Relaxed structures from a DFT study of the reaction O-Hf(NEtMe)3* + glycol → O-Hf(NEtMe)2(OCH2CH2OH)* + HNEtMe (co-reactant's ligand exchange; following O-H* + Hf(NEtMe)4 → O-Hf(NEtMe)3* + HNEtMe; the grafted Hf is bonded to one O and one OH of the surface) on α-cristobalite SiO2(101) with 4.9 single silanols per nm²

They can include metastable forms and reference structures, such as a clean host or a free molecule. Learned potentials proposed many of the starting structures, and made any amorphous part.

A slab (C8H36HfN2O66Si32), relaxed in r2SCAN+rVV10 with the first 40 atoms held:
145
Lattice="12.8567 0 0 -2.0524 12.6918 0 0 0 27.5" pbc="T T F"
H 7.08 2.814 6
H 3.353 5.987 6
H -0.375 9.16 6
H 8.755 12.333 6
H 1.73 0.184 6.474
H 10.859 3.357 6.474
H 7.132 6.53 6.474
H 3.405 9.703 6.474
O 5.86 1.102 7.332
O 2.133 4.275 7.332
O 11.262 7.448 7.332
O 7.535 10.621 7.332
Si 6.589 2.542 7.355
Si 2.862 5.715 7.355
Si -0.866 8.888 7.355
Si 8.264 12.061 7.355
Si 2.254 0.294 7.843
O 9.266 0.518 7.774
Si 11.383 3.467 7.843
O 5.539 3.691 7.774
Si 7.656 6.64 7.843
O 1.812 6.864 7.774
Si 3.929 9.813 7.843
O 10.942 10.037 7.774
O 0 2.816 7.898
O 9.129 5.989 7.898
O 5.402 9.162 7.898
O 1.675 12.335 7.898
Si 5.232 0.017 8.345
O 2.383 1.84 8.29
Si 1.505 3.19 8.345
O 11.512 5.013 8.29
Si 10.634 6.363 8.345
O 7.785 8.186 8.29
Si 6.907 9.536 8.345
O 4.058 11.358 8.29
O 7.806 2.577 8.414
O 4.078 5.75 8.414
O 0.351 8.923 8.414
O 9.48 12.096 8.414
Si 1.643 8.061 8.846
Si 9.108 1.721 8.853
O 10.407 2.678 8.863
Si 5.376 4.891 8.859
O 6.679 5.85 8.863
O 2.954 9.011 8.867
Si 10.786 11.239 8.85
O -0.776 12.199 8.863
O 5.252 0.684 9.813
O 1.537 3.846 9.814
O 10.645 7.014 9.824
O 6.906 10.136 9.846
O 1.369 7.456 10.313
O 8.955 1.15 10.361
O 5.201 4.324 10.363
O 10.632 10.657 10.351
O 0.089 2.178 11.223
O 9.2 5.361 11.249
O 1.813 11.672 11.209
Si 4.585 0.427 11.258
Si 0.879 3.592 11.257
Si 10.005 6.764 11.277
Si 6.294 9.931 11.322
O 5.52 8.522 11.43
O 3.555 1.609 11.623
O -0.152 4.79 11.593
O 8.996 7.972 11.66
O 5.287 11.151 11.656
Si 1.934 7.642 11.816
Si 9.447 1.381 11.889
Si 5.663 4.515 11.907
O 3.393 6.963 11.898
Si -1.694 10.888 11.867
O 7.147 3.917 12.144
O -0.232 10.27 12.125
O 10.912 0.771 12.17
O 2.113 9.202 12.17
O -1.604 12.455 12.227
O 9.542 2.948 12.261
O 5.767 6.072 12.322
O 5.78 0.48 12.358
Si 12.472 1.136 12.376
O 2.033 3.609 12.381
Si 8.687 4.313 12.381
O 11.172 6.776 12.395
Si 4.857 7.408 12.415
O 7.503 10.01 12.402
Si 1.34 10.612 12.355
Si -0.365 5.907 12.746
Si 5.046 12.331 12.728
O 8.387 0.604 12.841
Si 3.334 2.727 12.791
O 4.632 3.7 12.848
O 0.912 6.896 12.831
Si 8.829 9.149 12.751
O 10.103 10.126 12.83
O -0.113 1.799 13.839
O 8.907 4.997 13.848
O 1.718 11.237 13.773
O 4.708 7.941 13.926
H 0.813 1.782 14.133
O 2.958 2.055 14.199
H 9.819 4.983 14.171
O -0.716 5.183 14.165
O 8.559 8.523 14.245
O 4.69 11.697 14.203
H -0.327 4.315 14.321
H 8.625 7.566 14.336
H 5.316 8.574 14.351
H 5.341 11.076 14.613
H 6.403 1.411 14.794
H 3.634 1.579 14.82
H -0.19 9.145 14.962
H 7.146 9.46 14.996
H -0.379 11.616 15.146
O 6.253 9.752 15.262
H 11.011 9.62 15.356
H 5.619 2.822 15.467
Hf 2.639 11.591 15.494
C 5.87 1.776 15.67
C -0.821 9.598 15.731
N 4.667 0.974 15.928
C -0.333 11.007 16.053
H 6.564 1.752 16.522
H 3.101 3.214 16.454
H 4.242 8.599 16.562
H -0.797 8.952 16.611
O 3.934 10.63 16.586
N 1.029 11.046 16.585
C 6.111 9.634 16.693
H -1.014 11.478 16.779
H 6.648 8.748 17.043
C 4.641 9.512 17.023
C 4.029 1.394 17.196
H 6.535 10.526 17.164
H 3.109 0.816 17.302
C 3.703 2.881 17.3
H 4.6 3.5 17.347
H 4.677 1.118 18.043
C 1.084 10.639 17.976
H 4.549 9.405 18.113
H 0.722 9.614 18.127
H 3.136 3.058 18.215
H 2.109 10.685 18.346
H 0.468 11.299 18.605

A slab (C8H36HfN2O66Si32), relaxed in r2SCAN+rVV10 with the first 40 atoms held:
145
Lattice="12.8567 0 0 -2.0524 12.6918 0 0 0 27.5" pbc="T T F"
H 7.08 2.814 6
H 3.353 5.987 6
H -0.375 9.16 6
H 8.755 12.333 6
H 1.73 0.184 6.474
H 10.859 3.357 6.474
H 7.132 6.53 6.474
H 3.405 9.703 6.474
O 5.86 1.102 7.332
O 2.133 4.275 7.332
O 11.262 7.448 7.332
O 7.535 10.621 7.332
Si 6.589 2.542 7.355
Si 2.862 5.715 7.355
Si -0.866 8.888 7.355
Si 8.264 12.061 7.355
Si 2.254 0.295 7.843
O 9.267 0.518 7.773
Si 11.383 3.467 7.843
O 5.539 3.691 7.773
Si 7.656 6.64 7.843
O 1.812 6.864 7.773
Si 3.929 9.813 7.843
O 10.941 10.037 7.773
O 0 2.816 7.898
O 9.129 5.989 7.898
O 5.402 9.162 7.898
O 1.675 12.335 7.898
Si 5.232 0.017 8.345
O 2.383 1.84 8.29
Si 1.505 3.19 8.345
O 11.512 5.013 8.29
Si 10.634 6.363 8.345
O 7.785 8.186 8.29
Si 6.907 9.536 8.345
O 4.058 11.358 8.29
O 7.806 2.577 8.414
O 4.078 5.75 8.414
O 0.351 8.923 8.414
O 9.481 12.096 8.414
Si 1.645 8.061 8.84
Si 9.107 1.721 8.851
O 10.407 2.677 8.864
Si 5.377 4.894 8.858
O 6.681 5.848 8.863
O 2.952 9.014 8.866
Si 10.786 11.238 8.854
O -0.776 12.201 8.861
O 5.233 0.681 9.817
O 1.544 3.837 9.82
O 10.61 7.016 9.828
O 6.937 10.14 9.835
O 1.39 7.421 10.296
O 8.941 1.141 10.353
O 5.193 4.349 10.369
O 10.651 10.661 10.36
O 0.098 2.164 11.22
O 1.784 11.68 11.229
Si 4.58 0.421 11.268
Si 0.879 3.581 11.261
O 9.196 5.36 11.276
Si 9.983 6.773 11.295
Si 6.281 9.929 11.287
O 5.485 8.526 11.352
O 5.274 11.167 11.549
O -0.164 4.767 11.593
O 3.564 1.608 11.667
O 8.977 7.971 11.717
Si 1.929 7.627 11.801
Si 9.436 1.365 11.88
Si 5.666 4.548 11.908
Si -1.697 10.889 11.886
O 3.394 6.974 11.96
O 10.905 0.757 12.145
O 7.135 3.919 12.134
O 2.105 9.191 12.123
O -0.239 10.271 12.176
O -1.601 12.459 12.246
O 9.523 2.929 12.255
O 5.785 6.106 12.33
O 5.781 0.466 12.361
Si 12.458 1.131 12.369
O 2.026 3.602 12.399
Si 8.676 4.3 12.394
O 11.172 6.774 12.388
Si 4.876 7.443 12.406
O 7.464 10.008 12.389
Si 1.344 10.6 12.373
Si -0.377 5.894 12.737
Si 5.048 12.298 12.674
O 8.389 0.564 12.832
Si 3.349 2.754 12.8
O 4.624 3.746 12.849
O 0.903 6.878 12.804
Si 8.798 9.173 12.789
O 10.076 10.152 12.837
O -0.169 1.812 13.834
O 1.79 11.152 13.795
O 8.862 4.943 13.875
O 4.954 8.04 13.906
O 4.731 11.548 14.099
H 0.741 1.78 14.166
O 2.985 2.13 14.246
H 9.77 5.038 14.191
O -0.706 5.185 14.167
H -0.361 4.295 14.304
H 4.227 8.534 14.328
O 8.583 8.651 14.322
H 8.13 7.81 14.439
H 5.499 11.056 14.574
H 3.469 1.419 14.712
H 1.101 8.887 14.817
H -0.058 12.359 14.791
H 2.163 7.497 14.986
H 7.289 10.056 15.191
C 1.76 8.372 15.519
O 6.478 10.464 15.538
Hf 2.949 11.288 15.453
H 6.83 12.49 15.828
N 2.863 9.272 15.868
C 0.059 12.48 15.871
H 1.621 0.732 16.147
H -0.283 10.371 16.183
N 1.492 12.589 16.184
H 0.075 7.311 16.34
H -1.727 11.365 16.371
C 6.744 11.573 16.422
H 3.957 7.597 16.544
C -0.652 11.324 16.563
C 0.943 7.865 16.703
C 3.762 8.637 16.836
O 4.354 11.695 16.76
H 4.721 9.151 16.862
H 7.679 11.407 16.961
H 3.369 1.69 17.299
H 1.524 7.191 17.334
H 0.593 8.692 17.324
C 3.739 0.662 17.416
C 5.586 11.668 17.401
H -0.499 11.344 17.644
H 4.797 0.708 17.671
H 3.348 8.622 17.85
H 5.73 12.572 18.009
H 5.626 10.805 18.08
H 3.209 0.219 18.269
